Relaxed point defects in Al3Te3Sb (P-3m1)

Each is one defect in a periodic cell, named by the atoms that it adds and removes. Nearby atoms may have rearranged, and its site needn't be the most stable one. Unless it was free, the lattice is the bulk crystal's, which may come from another functional.

One Al vacancy (Al47Sb16Te48, charge -2, atomic moments summing to 0.4 μB), relaxed in r2SCAN+rVV10:
111
Lattice="0 0 -14.8594 -8.4387 -14.6162 0 -16.8774 0 0" pbc="T T T"
Al -19.111 -13.315 -13.852
Al -14.888 -6.014 -13.851
Al -23.08 -13.303 -13.833
Al -14.631 -13.298 -13.836
Al -10.663 -13.318 -13.849
Al -21.107 -9.887 -13.815
Al -12.668 -9.886 -13.81
Al -18.858 -5.998 -13.836
Al -10.425 -5.996 -13.809
Al -6.442 -6.011 -13.828
Al -16.887 -2.564 -13.835
Al -8.447 -2.565 -13.838
Te -16.876 -12.021 -13.192
Te -8.437 -12.012 -13.216
Te -18.882 -8.573 -13.167
Te -14.91 -8.592 -13.186
Te -12.664 -4.711 -13.178
Te -4.213 -4.71 -13.179
Te -14.667 -1.265 -13.165
Te -10.686 -1.283 -13.194
Te -6.225 -1.263 -13.172
Te -2.245 -1.282 -13.187
Te -10.453 -8.567 -13.116
Te -6.461 -8.586 -13.145
Sb -21.085 -12.181 -12.489
Sb -12.64 -12.182 -12.487
Sb -16.865 -4.863 -12.511
Sb -8.424 -4.854 -12.498
Sb -16.893 -9.742 -9.774
Sb -12.67 -2.431 -9.794
Sb -4.22 -2.428 -9.794
Sb -8.456 -9.925 -9.708
Te -23.157 -13.285 -9.095
Te -19.112 -13.315 -9.138
Te -14.599 -13.295 -9.118
Te -10.543 -13.291 -9.121
Te -21.109 -9.902 -9.118
Te -12.659 -9.895 -9.123
Te -18.847 -6.006 -9.12
Te -14.877 -6.021 -9.139
Te -10.407 -6.026 -9.127
Te -6.437 -6.036 -9.134
Te -16.875 -2.544 -9.119
Te -8.432 -2.549 -9.12
Al -16.864 -12.068 -8.487
Al -18.895 -8.587 -8.471
Al -14.881 -8.598 -8.485
Al -10.401 -8.619 -8.474
Al -6.492 -8.626 -8.493
Al -12.642 -4.719 -8.491
Al -4.215 -4.714 -8.488
Al -10.689 -1.28 -8.49
Al -6.183 -1.263 -8.475
Al -14.638 -1.161 -8.505
Al -2.238 -1.163 -8.528
Al -23.27 -13.23 -6.493
Al -10.45 -13.232 -6.518
Al -19.132 -13.302 -6.434
Al -14.594 -13.283 -6.42
Al -21.12 -9.915 -6.415
Al -12.652 -9.911 -6.42
Al -18.851 -6 -6.421
Al -14.884 -6.013 -6.435
Al -10.423 -6.024 -6.428
Al -6.426 -6.045 -6.433
Al -16.879 -2.514 -6.443
Al -8.434 -2.547 -6.424
Te -16.869 -12.035 -5.788
Te -18.893 -8.579 -5.77
Te -14.892 -8.596 -5.788
Te -10.42 -8.593 -5.775
Te -6.493 -8.622 -5.795
Te -12.646 -4.715 -5.79
Te -4.216 -4.712 -5.784
Te -10.681 -1.283 -5.789
Te -6.204 -1.26 -5.767
Te -14.653 -1.241 -5.803
Te -2.234 -1.247 -5.829
Te -8.428 -12.12 -5.355
Sb -21.153 -12.214 -5.14
Sb -12.555 -12.207 -5.145
Sb -8.419 -4.866 -5.131
Sb -16.86 -4.842 -5.128
Sb -16.895 -9.725 -2.354
Sb -12.678 -2.419 -2.354
Sb -4.232 -2.417 -2.354
Sb -8.459 -9.693 -2.338
Te -23.066 -13.306 -1.671
Te -19.099 -13.321 -1.698
Te -14.632 -13.302 -1.678
Te -10.668 -13.322 -1.691
Te -21.113 -9.879 -1.655
Te -18.856 -6 -1.675
Te -14.875 -6.018 -1.695
Te -6.437 -6.016 -1.67
Te -16.882 -2.563 -1.675
Te -8.442 -2.566 -1.679
Te -12.654 -9.877 -1.649
Te -10.415 -5.999 -1.645
Al -8.435 -12.025 -1.062
Al -16.873 -12.024 -1.03
Al -18.879 -8.58 -1.011
Al -14.897 -8.595 -1.024
Al -10.427 -8.575 -0.968
Al -6.47 -8.59 -0.99
Al -12.655 -4.709 -1.017
Al -4.212 -4.708 -1.019
Al -14.656 -1.263 -1.009
Al -10.681 -1.282 -1.032
Al -6.212 -1.266 -1.016
Al -2.238 -1.276 -1.026
